Relaxed surfaces of Rb2ZrBr6 (Fm-3m)

Miller indices refer to the conventional cell with roughly a = 10.7 Å. A slab's termination, or an adsorbate's site, needn't be the most stable one. Unless it was free, the lattice is the bulk crystal's, which may come from another functional.

A (100) slab (18 Br, 6 Rb and 3 Zr atoms), relaxed in r2SCAN+rVV10:
27
Lattice="7.4943 0 0 0 7.4943 0 0 0 31.7978" pbc="T T F"
Br 3.747 3.747 7.89
Rb 3.747 0 8.437
Zr 3.747 3.747 10.538
Br 1.888 1.891 10.583
Br 5.606 1.891 10.583
Br 1.888 5.603 10.583
Br 5.606 5.603 10.583
Rb 0 3.747 13.22
Br 3.747 3.747 13.172
Br 0 0 13.272
Rb 3.747 0 13.264
Zr 0 0 15.899
Br 1.856 1.858 15.899
Br 5.638 1.858 15.899
Br 1.856 5.636 15.899
Br 5.638 5.636 15.899
Br 0 0 18.525
Rb 3.747 0 18.534
Rb 0 3.747 18.578
Br 3.747 3.747 18.626
Br 1.888 1.891 21.215
Br 5.606 1.891 21.215
Br 1.888 5.603 21.215
Br 5.606 5.603 21.215
Zr 3.747 3.747 21.26
Rb 3.747 0 23.36
Br 3.747 3.747 23.907

A (331) slab (30 Br, 10 Rb and 5 Zr atoms), relaxed in r2SCAN+rVV10:
45
Lattice="7.4943 0 0 3.7472 16.3335 0 0 0 29.2403" pbc="T T F"
Br 5.665 15.906 7.963
Br 9.323 15.906 7.963
Br 7.494 2.558 9.141
Rb 3.747 2.445 9.407
Zr 3.747 16.315 9.642
Br 1.875 5.606 10.348
Br 5.619 5.606 10.348
Br 3.747 13.779 10.369
Rb 7.494 14.068 10.518
Br 1.809 0.439 11.572
Br 5.685 0.439 11.572
Br 3.747 8.607 11.61
Rb 7.494 8.41 11.852
Zr 3.747 6.036 12.114
Rb 7.494 3.414 12.783
Br 3.747 3.483 12.776
Br 5.653 11.611 12.796
Br 9.335 11.611 12.796
Br 1.908 6.419 13.982
Br 5.587 6.419 13.982
Br 7.494 14.597 14.024
Rb 3.747 14.683 13.963
Zr 7.494 12.035 14.62
Br 7.494 9.474 15.217
Br 1.84 1.318 15.259
Br 5.655 1.318 15.259
Rb 3.747 9.388 15.277
Br 5.653 12.46 16.445
Br 9.335 12.46 16.445
Rb 3.747 4.323 16.458
Br 7.494 4.254 16.464
Zr 7.494 1.701 17.126
Rb 7.494 15.66 17.388
Br 3.747 15.463 17.631
Br 1.938 7.298 17.668
Br 5.556 7.298 17.668
Rb 7.494 10.002 18.722
Br 1.872 2.131 18.892
Br 5.623 2.131 18.892
Br 3.747 10.291 18.872
Zr 3.747 7.755 19.599
Rb 7.494 5.292 19.834
Br 3.747 5.179 20.1
Br 5.665 8.164 21.278
Br 9.323 8.164 21.278

A (111) slab (18 Br, 6 Rb and 3 Zr atoms), relaxed in r2SCAN+rVV10:
27
Lattice="7.4943 0 0 -3.7472 6.4903 0 0 0 31.1977" pbc="T T F"
Br 0 2.163 7.95
Br -1.874 5.409 7.95
Br 1.874 5.409 7.95
Rb 3.747 2.163 8.255
Zr 0 0 9.414
Br 1.838 1.061 10.994
Br 5.657 1.061 10.994
Rb 0 4.327 11.015
Br 3.747 4.368 10.994
Rb 0 0 14.069
Br -1.857 3.255 14.082
Br 1.857 3.255 14.082
Br 0 6.471 14.082
Zr 0 4.327 15.599
Br 0 2.183 17.115
Rb 3.747 2.163 17.129
Br -1.857 5.399 17.115
Br 1.857 5.399 17.115
Br 1.909 1.102 20.204
Br 5.585 1.102 20.204
Rb 0 4.327 20.182
Br 3.747 4.285 20.204
Zr 3.747 2.163 21.783
Rb 0 0 22.943
Br 3.747 0 23.248
Br -1.874 3.245 23.248
Br 1.874 3.245 23.248

A (110) slab (18 Br, 6 Rb and 3 Zr atoms), relaxed in r2SCAN+rVV10:
27
Lattice="7.4943 0 0 0 10.5985 0 0 0 27.1077" pbc="T T F"
Br 1.918 0 7.959
Br 5.576 0 7.959
Zr 0 0 9.689
Br 0 2.63 9.805
Br 0 7.969 9.805
Rb 3.747 2.406 10.024
Rb 3.747 8.193 10.024
Br 1.81 0 11.671
Br 5.684 0 11.671
Br 1.905 5.299 11.68
Br 5.589 5.299 11.68
Rb 0 2.582 13.554
Br 3.747 2.67 13.554
Zr 3.747 5.299 13.554
Br 3.747 7.929 13.554
Rb 0 8.017 13.554
Br 1.81 0 15.437
Br 5.684 0 15.437
Br 1.905 5.299 15.427
Br 5.589 5.299 15.427
Rb 3.747 2.406 17.084
Rb 3.747 8.193 17.084
Br 0 2.63 17.303
Br 0 7.969 17.303
Zr 0 0 17.419
Br 1.918 0 19.149
Br 5.576 0 19.149

A (221) slab (36 Br, 12 Rb and 6 Zr atoms), relaxed in r2SCAN+rVV10 with the first 22 atoms held:
54
Lattice="7.4943 0 0 0 22.4829 0 0 0 28.2332" pbc="T T F"
Br 3.747 3.77 12.342
Rb 0 3.747 12.35
Br 0 14.966 12.358
Rb 3.747 14.989 12.35
Br 1.89 6.864 13.217
Br 5.604 6.864 13.217
Zr 0 12.491 13.233
Br 1.89 18.117 13.249
Br 5.604 18.117 13.249
Br 0 10.015 14.109
Rb 3.747 9.992 14.117
Rb 0 21.234 14.117
Br 3.747 21.211 14.125
Br 1.857 1.879 15.016
Br 5.638 1.879 15.016
Br 1.857 13.109 14.984
Br 5.638 13.109 14.984
Zr 3.747 18.736 15
Br 0 4.974 15.891
Rb 3.747 4.996 15.883
Rb 0 16.238 15.883
Br 3.747 16.26 15.875
Br 1.918 21.863 7.971
Br 5.576 21.863 7.971
Br 0 2.475 8.806
Rb 3.747 2.404 9.094
Zr 0 22.459 9.6
Br 1.878 5.623 9.712
Br 5.616 5.623 9.712
Br 3.747 8.739 10.603
Br 0 20.007 10.586
Rb 3.747 20.348 10.703
Rb 0 8.629 10.841
Zr 3.747 6.251 11.427
Br 1.806 0.638 11.466
Br 5.689 0.638 11.466
Br 1.869 11.874 11.502
Br 5.625 11.874 11.502
Br 1.878 19.352 16.731
Br 5.616 19.352 16.731
Zr 0 2.493 16.806
Br 1.942 8.106 16.767
Br 5.553 8.106 16.767
Rb 3.747 0.115 17.392
Rb 0 10.878 17.53
Br 0 0.004 17.63
Br 3.747 11.219 17.647
Br 1.869 3.121 18.521
Br 5.625 3.121 18.521
Zr 3.747 8.768 18.633
Rb 0 6.339 19.14
Br 3.747 6.269 19.427
Br 1.829 9.364 20.262
Br 5.665 9.364 20.262

A (531) slab (36 Br, 12 Rb and 6 Zr atoms), relaxed in r2SCAN+rVV10 with the first 26 atoms held:
54
Lattice="12.9805 0 0 -2.1634 12.799 0 0 0 29.2958" pbc="T T F"
Br 5.418 0.936 12.405
Br 11.909 0.906 12.388
Rb 4.327 7.314 12.409
Br 10.837 7.307 12.421
Rb 2.163 2.56 13.304
Br 8.634 2.566 13.292
Br 1.072 8.938 13.308
Br 7.562 8.968 13.324
Zr 0 6.582 13.752
Br 5.418 4.197 14.18
Br 11.909 4.227 14.196
Br 4.346 10.598 14.212
Rb 10.817 10.605 14.2
Br 2.144 5.858 15.084
Rb 8.654 5.851 15.096
Br 7.562 12.229 15.1
Br 1.072 12.259 15.116
Zr 6.49 9.873 15.544
Br 0.019 1.09 16.004
Rb 6.49 1.097 15.992
Br -1.072 7.488 15.971
Br 5.418 7.518 15.987
Br 3.235 2.721 16.891
Br 9.726 2.751 16.907
Rb 2.163 9.142 16.887
Br 8.634 9.149 16.875
Br -0.962 12.041 7.933
Br 10.767 0.822 8.869
Rb 3.977 1.005 9.213
Br 7.446 2.281 9.719
Br 0.965 2.451 9.789
Zr 10.768 12.781 10.064
Br 9.659 10.494 10.563
Br 4.326 4.108 10.669
Rb 10.876 3.893 10.839
Br 7.613 5.628 11.47
Br -0.089 12.151 11.534
Br 1.103 5.683 11.555
Rb 6.739 12.273 11.694
Zr 6.493 3.324 11.942
Zr 2.16 0.333 17.354
Rb -0.249 4.183 17.602
Br 5.387 10.773 17.74
Br 6.579 4.305 17.762
Br -1.123 10.828 17.826
Rb 8.594 12.563 18.456
Br 2.164 12.348 18.627
Br 9.811 5.962 18.732
Zr 8.703 3.675 19.231
Br 7.689 1.206 19.506
Br 1.208 1.376 19.577
Rb 4.677 2.652 20.083
Br 10.867 2.835 20.427
Br 7.452 4.415 21.362

A (210) slab (30 Br, 10 Rb and 5 Zr atoms), relaxed in r2SCAN+rVV10 with the first 23 atoms held:
45
Lattice="10.5985 0 0 -5.2993 11.8495 0 0 0 30.0768" pbc="T T F"
Br 5.299 10.675 12.647
Br 2.673 4.74 12.668
Zr 5.299 4.74 12.668
Br 7.925 4.74 12.668
Br 0 10.654 12.69
Br 5.299 7.088 13.843
Rb 2.65 1.185 13.853
Rb 7.949 1.185 13.853
Br 0 7.131 13.864
Br 5.299 3.566 15.017
Br -2.626 9.48 15.038
Zr 0 9.48 15.038
Br 2.626 9.48 15.038
Br 0 3.544 15.06
Br 0 0.021 16.234
Rb -2.65 5.925 16.223
Rb 2.65 5.925 16.223
Br 0 11.828 16.213
Zr 0 2.37 17.408
Br 2.626 2.37 17.408
Br 7.973 2.37 17.408
Br 0 8.305 17.387
Br 5.299 8.284 17.43
Br -0.185 1.234 7.957
Br 5.284 9.41 9.16
Rb 7.882 3.141 9.515
Zr -5.281 11.811 10.188
Br 5.417 5.871 10.288
Br -2.691 11.773 10.276
Br 2.646 11.685 10.364
Br -0.06 2.259 11.517
Br 5.296 2.354 11.57
Rb 2.891 8.381 11.665
Rb -2.885 8.459 11.677
Rb 2.885 10.5 18.4
Rb -2.891 10.578 18.412
Br 0.003 4.756 18.506
Br 5.36 4.85 18.56
Br -2.646 7.274 19.713
Br -0.118 1.239 19.789
Br 2.691 7.186 19.801
Zr 5.281 7.148 19.889
Rb 8.015 3.969 20.562
Br 5.314 9.55 20.917
Br 5.485 5.875 22.119

A (511) slab (36 Br, 12 Rb and 6 Zr atoms), relaxed in r2SCAN+rVV10 with the first 28 atoms held:
54
Lattice="7.4943 0 0 -3.7472 19.4708 0 0 0 31.1977" pbc="T T F"
Zr 0 7.211 12.539
Br 1.857 8.998 13.045
Br 5.638 8.998 13.045
Rb 0 18.75 13.049
Br 3.747 18.756 13.026
Rb 0 2.885 14.069
Br 3.747 2.878 14.092
Br -1.857 12.636 14.074
Br 1.857 12.636 14.074
Zr 0 14.423 14.579
Br 0 6.497 15.066
Rb 3.747 6.49 15.089
Br -1.857 16.209 15.084
Br 1.857 16.209 15.084
Br 1.89 0.377 16.113
Br 5.604 0.377 16.113
Rb 0 10.096 16.109
Br 3.747 10.089 16.132
Zr 3.747 2.163 16.619
Br 1.89 3.95 17.124
Br 5.604 3.95 17.124
Br 0 13.708 17.106
Rb 3.747 13.702 17.129
Rb 0 17.307 18.148
Br 1.89 7.588 18.153
Br 5.604 7.588 18.153
Br 3.747 17.301 18.171
Zr 3.747 9.375 18.658
Br 0 0.636 7.918
Rb 3.747 0.476 8.422
Br 0 7.897 9.98
Br -1.911 17.585 10.011
Br 1.911 17.585 10.011
Rb 3.747 7.776 10.487
Zr 3.747 19.423 10.471
Br 1.864 1.718 10.987
Br 5.63 1.718 10.987
Br 1.854 5.4 12.067
Br 5.64 5.4 12.067
Br 0 15.163 12.058
Rb 3.747 15.246 12.309
Rb 0 1.341 18.888
Br 3.747 1.423 19.14
Br -1.893 11.186 19.13
Br 1.893 11.186 19.13
Br -1.883 14.868 20.211
Br 1.883 14.868 20.211
Rb 0 8.811 20.711
Zr 3.747 16.634 20.726
Br 3.747 8.69 21.218
Br -1.911 18.472 21.187
Br 1.911 18.472 21.187
Rb 0 16.11 22.776
Br 3.747 15.95 23.28
